Relaxed structures from a DFT study of atomic N adsorbed on Si-terminated CoSi2(111)

They can include metastable forms and reference structures, such as a clean host or a free molecule. Learned potentials proposed many of the starting structures, and made any amorphous part.

A slab (Co36NSi72), relaxed in rev-vdW-DF2 with the first 54 atoms held:
109
Lattice="11.3475 0 0 -5.6737 9.8272 0 0 0 25" pbc="T T F"
Si 0 2.184 6
Si 3.783 2.184 6
Si 7.565 2.184 6
Si -1.891 5.46 6
Si 1.891 5.46 6
Si 5.674 5.46 6
Si -3.782 8.735 6
Si 0 8.735 6
Si 3.783 8.735 6
Co 1.891 1.092 6.772
Co 5.674 1.092 6.772
Co 9.456 1.092 6.772
Co 0 4.368 6.772
Co 3.783 4.368 6.772
Co 7.565 4.368 6.772
Co -1.891 7.643 6.772
Co 1.891 7.643 6.772
Co 5.674 7.643 6.772
Si 0 0 7.544
Si 3.783 0 7.544
Si 7.565 0 7.544
Si -1.891 3.276 7.544
Si 1.891 3.276 7.544
Si 5.674 3.276 7.544
Si -3.783 6.552 7.544
Si 0 6.552 7.544
Si 3.783 6.552 7.544
Si 1.891 1.092 9.088
Si 5.674 1.092 9.088
Si 9.456 1.092 9.088
Si 0 4.368 9.088
Si 3.783 4.368 9.088
Si 7.565 4.368 9.088
Si -1.891 7.643 9.088
Si 1.891 7.643 9.088
Si 5.674 7.643 9.088
Co 0 0 9.861
Co 3.783 0 9.861
Co 7.565 0 9.861
Co -1.891 3.276 9.861
Co 1.891 3.276 9.861
Co 5.674 3.276 9.861
Co -3.783 6.552 9.861
Co 0 6.552 9.861
Co 3.783 6.552 9.861
Si 0 2.184 10.633
Si 3.783 2.184 10.633
Si 7.565 2.184 10.633
Si -1.891 5.46 10.633
Si 1.891 5.46 10.633
Si 5.674 5.46 10.633
Si -3.782 8.735 10.633
Si 0 8.735 10.633
Si 3.783 8.735 10.633
Si -1.868 3.278 12.195
Si 1.918 3.254 12.193
Si 5.69 3.253 12.189
Si 0.022 6.542 12.187
Si 3.797 6.531 12.178
Si -3.766 6.558 12.192
Si -5.648 9.814 12.19
Si -1.875 9.812 12.173
Si 1.9 9.812 12.186
Co 0.021 2.173 12.944
Co 7.582 2.171 12.937
Co 1.912 5.44 12.929
Co 5.686 5.439 12.928
Co -1.876 5.473 12.949
Co 0.005 8.721 12.95
Co 3.794 8.721 12.923
Co 3.804 2.155 12.958
Co -3.762 8.739 12.99
Si 1.901 1.096 13.733
Si 5.692 1.078 13.731
Si 9.477 1.076 13.699
Si 3.792 4.346 13.717
Si 0.011 4.366 13.709
Si 7.579 4.366 13.7
Si -1.884 7.643 13.75
Si 1.908 7.622 13.695
Si 5.653 7.613 13.682
Si 7.612 2.192 15.235
Si 5.669 5.446 15.237
Si 1.912 5.451 15.233
Si -3.865 8.661 15.248
Si 0.065 8.735 15.224
Si 3.786 8.717 15.225
Si 0.04 2.178 15.257
Si 3.843 2.178 15.265
Si -1.872 5.514 15.271
Co 9.481 1.107 15.999
Co 3.79 4.341 16.033
Co 0.002 4.38 16.008
Co 7.601 4.363 15.998
Co 1.903 7.626 16.004
Co 5.664 7.624 16.01
Co 1.916 1.091 16.064
Co 5.759 1.133 16.055
Co -1.891 7.69 16.121
N -2.826 9.377 16.546
Si -1.871 3.285 16.686
Si 1.862 3.293 16.654
Si 5.727 3.335 16.68
Si 0.014 6.547 16.689
Si 3.781 6.534 16.705
Si 7.513 6.482 16.691
Si 1.977 9.806 16.673
Si 5.579 9.79 16.682
Si -1.264 9.678 17.175

A slab (Co36NSi72), relaxed in rev-vdW-DF2 with the first 54 atoms held:
109
Lattice="11.3475 0 0 -5.6737 9.8272 0 0 0 25" pbc="T T F"
Si 0 2.184 6
Si 3.783 2.184 6
Si 7.565 2.184 6
Si -1.891 5.46 6
Si 1.891 5.46 6
Si 5.674 5.46 6
Si -3.782 8.735 6
Si 0 8.735 6
Si 3.783 8.735 6
Co 1.891 1.092 6.772
Co 5.674 1.092 6.772
Co 9.456 1.092 6.772
Co 0 4.368 6.772
Co 3.783 4.368 6.772
Co 7.565 4.368 6.772
Co -1.891 7.643 6.772
Co 1.891 7.643 6.772
Co 5.674 7.643 6.772
Si 0 0 7.544
Si 3.783 0 7.544
Si 7.565 0 7.544
Si -1.891 3.276 7.544
Si 1.891 3.276 7.544
Si 5.674 3.276 7.544
Si -3.783 6.552 7.544
Si 0 6.552 7.544
Si 3.783 6.552 7.544
Si 1.891 1.092 9.088
Si 5.674 1.092 9.088
Si 9.456 1.092 9.088
Si 0 4.368 9.088
Si 3.783 4.368 9.088
Si 7.565 4.368 9.088
Si -1.891 7.643 9.088
Si 1.891 7.643 9.088
Si 5.674 7.643 9.088
Co 0 0 9.861
Co 3.783 0 9.861
Co 7.565 0 9.861
Co -1.891 3.276 9.861
Co 1.891 3.276 9.861
Co 5.674 3.276 9.861
Co -3.783 6.552 9.861
Co 0 6.552 9.861
Co 3.783 6.552 9.861
Si 0 2.184 10.633
Si 3.783 2.184 10.633
Si 7.565 2.184 10.633
Si -1.891 5.46 10.633
Si 1.891 5.46 10.633
Si 5.674 5.46 10.633
Si -3.782 8.735 10.633
Si 0 8.735 10.633
Si 3.783 8.735 10.633
Si -1.874 3.274 12.192
Si 1.905 3.263 12.175
Si 5.696 3.275 12.188
Si -3.768 6.538 12.172
Si 0.01 6.541 12.19
Si 3.814 6.529 12.19
Si -5.646 9.814 12.186
Si -1.878 9.806 12.186
Si 1.924 9.815 12.196
Co 0.015 2.179 12.929
Co 3.798 2.169 12.923
Co 7.585 2.18 12.943
Co 1.899 5.446 12.93
Co 0.018 8.723 12.937
Co 3.819 8.713 12.947
Co 5.702 5.447 12.99
Co -1.887 5.458 12.957
Co -3.769 8.713 12.951
Si 1.899 1.09 13.695
Si 5.687 1.089 13.698
Si 9.477 1.078 13.709
Si 3.761 4.34 13.686
Si 0.002 4.361 13.718
Si 7.587 4.352 13.732
Si -1.876 7.638 13.732
Si 1.915 7.629 13.701
Si 5.691 7.63 13.75
Si 0.015 2.186 15.233
Si 3.782 2.179 15.227
Si 1.892 5.444 15.239
Si 5.583 5.41 15.249
Si -3.735 8.778 15.223
Si 0.048 8.753 15.234
Si 7.592 2.2 15.256
Si -1.853 5.497 15.267
Si 3.855 8.706 15.27
Co 1.895 1.097 16.003
Co 5.711 1.09 15.998
Co 9.479 1.07 16.006
Co -0.007 4.37 16.032
Co 3.776 4.354 16.015
Co 1.92 7.662 15.997
Co 7.584 4.369 16.062
Co 5.733 7.606 16.121
Co -1.798 7.684 16.056
N 6.732 5.958 16.536
Si 0.015 0.005 16.689
Si 7.591 0.006 16.688
Si 3.816 0.077 16.672
Si 5.608 3.201 16.683
Si 9.464 3.232 16.651
Si 1.886 3.274 16.706
Si 3.709 6.53 16.693
Si 0.087 6.556 16.68
Si -3.585 7.163 17.18

A slab (Co36NSi72), relaxed in rev-vdW-DF2 with the first 54 atoms held:
109
Lattice="11.3475 0 0 -5.6737 9.8272 0 0 0 25" pbc="T T F"
Si 0 2.184 6
Si 3.783 2.184 6
Si 7.565 2.184 6
Si -1.891 5.46 6
Si 1.891 5.46 6
Si 5.674 5.46 6
Si -3.782 8.735 6
Si 0 8.735 6
Si 3.783 8.735 6
Co 1.891 1.092 6.772
Co 5.674 1.092 6.772
Co 9.456 1.092 6.772
Co 0 4.368 6.772
Co 3.783 4.368 6.772
Co 7.565 4.368 6.772
Co -1.891 7.643 6.772
Co 1.891 7.643 6.772
Co 5.674 7.643 6.772
Si 0 0 7.544
Si 3.783 0 7.544
Si 7.565 0 7.544
Si -1.891 3.276 7.544
Si 1.891 3.276 7.544
Si 5.674 3.276 7.544
Si -3.783 6.552 7.544
Si 0 6.552 7.544
Si 3.783 6.552 7.544
Si 1.891 1.092 9.088
Si 5.674 1.092 9.088
Si 9.456 1.092 9.088
Si 0 4.368 9.088
Si 3.783 4.368 9.088
Si 7.565 4.368 9.088
Si -1.891 7.643 9.088
Si 1.891 7.643 9.088
Si 5.674 7.643 9.088
Co 0 0 9.861
Co 3.783 0 9.861
Co 7.565 0 9.861
Co -1.891 3.276 9.861
Co 1.891 3.276 9.861
Co 5.674 3.276 9.861
Co -3.783 6.552 9.861
Co 0 6.552 9.861
Co 3.783 6.552 9.861
Si 0 2.184 10.633
Si 3.783 2.184 10.633
Si 7.565 2.184 10.633
Si -1.891 5.46 10.633
Si 1.891 5.46 10.633
Si 5.674 5.46 10.633
Si -3.782 8.735 10.633
Si 0 8.735 10.633
Si 3.783 8.735 10.633
Si -1.868 3.263 12.181
Si 1.928 3.264 12.183
Si 5.706 3.263 12.193
Si 0.028 6.53 12.192
Si 3.841 6.53 12.201
Si 7.564 6.533 12.197
Si -5.643 9.818 12.19
Si -1.867 9.814 12.189
Si 1.928 9.81 12.188
Co 0.025 2.177 12.928
Co 3.809 2.179 12.935
Co 7.594 2.175 12.935
Co -1.898 5.445 12.921
Co 1.945 5.445 12.924
Co -3.765 8.725 12.943
Co 0.025 8.724 12.93
Co 3.82 8.724 12.944
Co 5.701 5.415 13.012
Si 1.918 1.084 13.708
Si 5.694 1.087 13.704
Si 9.474 1.082 13.713
Si 0.02 4.383 13.668
Si -1.879 7.629 13.7
Si 1.921 7.63 13.7
Si 5.696 7.623 13.73
Si 3.789 4.34 13.784
Si 7.601 4.336 13.785
Si 3.834 2.141 15.236
Si 7.563 2.136 15.229
Si 0.024 2.172 15.193
Si -1.877 5.463 15.225
Si 1.926 5.453 15.235
Si 0.027 8.755 15.236
Si 5.706 5.359 15.343
Si -3.771 8.744 15.262
Si 3.829 8.745 15.267
Co 0.016 4.491 15.944
Co 1.907 1.128 16.021
Co 5.702 1.082 16.019
Co 9.487 1.132 16.033
Co -1.895 7.635 16.001
Co 1.948 7.636 16
Co 5.704 7.584 16.031
Co 3.694 4.273 16.146
Co 7.73 4.258 16.153
Si 0.027 6.682 16.611
Si -3.751 6.512 16.708
Si 3.794 6.519 16.7
Si -5.651 9.802 16.7
Si -1.885 9.807 16.7
Si 1.925 9.803 16.698
Si 5.697 3.259 16.769
Si -1.591 3.148 17.094
Si 1.666 3.165 17.051
N 0.041 3.589 17.634

A slab (Co36NSi72), relaxed in rev-vdW-DF2 with the first 54 atoms held:
109
Lattice="11.3475 0 0 -5.6737 9.8272 0 0 0 25" pbc="T T F"
Si 0 2.184 6
Si 3.783 2.184 6
Si 7.565 2.184 6
Si -1.891 5.46 6
Si 1.891 5.46 6
Si 5.674 5.46 6
Si -3.782 8.735 6
Si 0 8.735 6
Si 3.783 8.735 6
Co 1.891 1.092 6.772
Co 5.674 1.092 6.772
Co 9.456 1.092 6.772
Co 0 4.368 6.772
Co 3.783 4.368 6.772
Co 7.565 4.368 6.772
Co -1.891 7.643 6.772
Co 1.891 7.643 6.772
Co 5.674 7.643 6.772
Si 0 0 7.544
Si 3.783 0 7.544
Si 7.565 0 7.544
Si -1.891 3.276 7.544
Si 1.891 3.276 7.544
Si 5.674 3.276 7.544
Si -3.783 6.552 7.544
Si 0 6.552 7.544
Si 3.783 6.552 7.544
Si 1.891 1.092 9.088
Si 5.674 1.092 9.088
Si 9.456 1.092 9.088
Si 0 4.368 9.088
Si 3.783 4.368 9.088
Si 7.565 4.368 9.088
Si -1.891 7.643 9.088
Si 1.891 7.643 9.088
Si 5.674 7.643 9.088
Co 0 0 9.861
Co 3.783 0 9.861
Co 7.565 0 9.861
Co -1.891 3.276 9.861
Co 1.891 3.276 9.861
Co 5.674 3.276 9.861
Co -3.783 6.552 9.861
Co 0 6.552 9.861
Co 3.783 6.552 9.861
Si 0 2.184 10.633
Si 3.783 2.184 10.633
Si 7.565 2.184 10.633
Si -1.891 5.46 10.633
Si 1.891 5.46 10.633
Si 5.674 5.46 10.633
Si -3.782 8.735 10.633
Si 0 8.735 10.633
Si 3.783 8.735 10.633
Si 1.919 3.255 12.192
Si 5.731 3.254 12.202
Si 9.454 3.258 12.197
Si -3.752 6.542 12.19
Si 0.024 6.538 12.189
Si 3.819 6.534 12.188
Si -5.65 9.814 12.181
Si -1.855 9.815 12.183
Si 1.923 9.814 12.193
Co -0.008 2.17 12.92
Co 3.835 2.169 12.925
Co -1.874 5.449 12.943
Co 1.917 5.448 12.93
Co 5.711 5.448 12.944
Co -3.758 8.729 12.928
Co 0.027 8.73 12.935
Co 3.811 8.726 12.935
Co 7.592 2.139 13.012
Si 1.911 1.107 13.669
Si 7.587 4.347 13.729
Si 0.013 4.353 13.699
Si 3.813 4.354 13.7
Si -1.864 7.636 13.707
Si 1.912 7.638 13.704
Si 5.692 7.633 13.713
Si 5.681 1.065 13.783
Si 9.492 1.06 13.784
Si 0.014 2.189 15.222
Si 3.818 2.176 15.238
Si 1.919 5.479 15.236
Si -3.758 8.724 15.194
Si 0.053 8.693 15.236
Si 3.781 8.687 15.228
Si 7.6 2.083 15.343
Si -1.879 5.468 15.261
Si 5.721 5.47 15.267
Co 1.904 1.215 15.944
Co 7.596 4.309 16.03
Co -0.002 4.36 16.001
Co 3.84 4.361 16
Co 1.92 7.633 16.019
Co -1.874 7.679 16.02
Co 5.705 7.684 16.034
Co 5.59 0.999 16.145
Co 9.626 0.98 16.153
Si 1.919 3.406 16.611
Si -1.859 3.236 16.708
Si 5.686 3.244 16.699
Si -3.759 6.526 16.7
Si 0.006 6.532 16.7
Si 3.816 6.528 16.698
Si 1.917 9.81 16.769
Si -2.113 9.719 17.045
Si -5.367 9.696 17.103
N 1.938 0.312 17.636

A slab (Co36NSi72), relaxed in rev-vdW-DF2 with the first 54 atoms held:
109
Lattice="11.3475 0 0 -5.6737 9.8272 0 0 0 25" pbc="T T F"
Si 0 2.184 6
Si 3.783 2.184 6
Si 7.565 2.184 6
Si -1.891 5.46 6
Si 1.891 5.46 6
Si 5.674 5.46 6
Si -3.782 8.735 6
Si 0 8.735 6
Si 3.783 8.735 6
Co 1.891 1.092 6.772
Co 5.674 1.092 6.772
Co 9.456 1.092 6.772
Co 0 4.368 6.772
Co 3.783 4.368 6.772
Co 7.565 4.368 6.772
Co -1.891 7.643 6.772
Co 1.891 7.643 6.772
Co 5.674 7.643 6.772
Si 0 0 7.544
Si 3.783 0 7.544
Si 7.565 0 7.544
Si -1.891 3.276 7.544
Si 1.891 3.276 7.544
Si 5.674 3.276 7.544
Si -3.783 6.552 7.544
Si 0 6.552 7.544
Si 3.783 6.552 7.544
Si 1.891 1.092 9.088
Si 5.674 1.092 9.088
Si 9.456 1.092 9.088
Si 0 4.368 9.088
Si 3.783 4.368 9.088
Si 7.565 4.368 9.088
Si -1.891 7.643 9.088
Si 1.891 7.643 9.088
Si 5.674 7.643 9.088
Co 0 0 9.861
Co 3.783 0 9.861
Co 7.565 0 9.861
Co -1.891 3.276 9.861
Co 1.891 3.276 9.861
Co 5.674 3.276 9.861
Co -3.783 6.552 9.861
Co 0 6.552 9.861
Co 3.783 6.552 9.861
Si 0 2.184 10.633
Si 3.783 2.184 10.633
Si 7.565 2.184 10.633
Si -1.891 5.46 10.633
Si 1.891 5.46 10.633
Si 5.674 5.46 10.633
Si -3.782 8.735 10.633
Si 0 8.735 10.633
Si 3.783 8.735 10.633
Si -1.864 3.259 12.187
Si 1.914 3.285 12.196
Si 5.694 3.262 12.188
Si -3.759 6.546 12.188
Si 0.025 6.543 12.179
Si 3.803 6.545 12.191
Si -5.656 9.812 12.194
Si -1.854 9.807 12.197
Si 1.916 9.809 12.192
Co 0.026 2.173 12.935
Co 3.801 2.173 12.93
Co 7.584 2.171 12.926
Co -1.866 5.45 12.926
Co 5.693 5.449 12.923
Co -3.761 8.727 12.94
Co 3.797 8.72 12.95
Co 1.907 5.481 12.968
Co 0.039 8.708 12.97
Si 1.909 1.085 13.714
Si 5.687 1.084 13.704
Si 9.471 1.084 13.709
Si 0.008 4.361 13.704
Si 3.798 4.359 13.701
Si 7.577 4.358 13.689
Si -1.877 7.624 13.705
Si 5.687 7.633 13.711
Si 1.921 7.646 13.793
Si 0.013 2.182 15.247
Si 3.799 2.18 15.247
Si 7.576 2.193 15.226
Si -1.914 5.436 15.217
Si 5.697 5.447 15.223
Si 1.891 5.462 15.266
Si -3.767 8.726 15.251
Si 0.012 8.718 15.268
Si 3.771 8.718 15.275
Co 1.901 1.086 16.024
Co 5.683 1.074 16.003
Co 9.476 1.08 16.014
Co -0.002 4.379 16.009
Co 3.779 4.369 15.998
Co 7.564 4.358 15.998
Co -1.872 7.618 16.009
Co 5.68 7.649 16.015
Co 1.904 7.644 16.28
Si 0.021 0.005 16.687
Si 7.576 0.122 16.704
Si 1.892 3.271 16.678
Si 5.667 3.265 16.687
Si 9.452 3.266 16.671
Si 3.895 6.489 16.7
Si 7.56 6.543 16.675
Si -1.888 9.82 16.685
Si -0.163 6.445 16.911
N 1.12 7.204 17.773
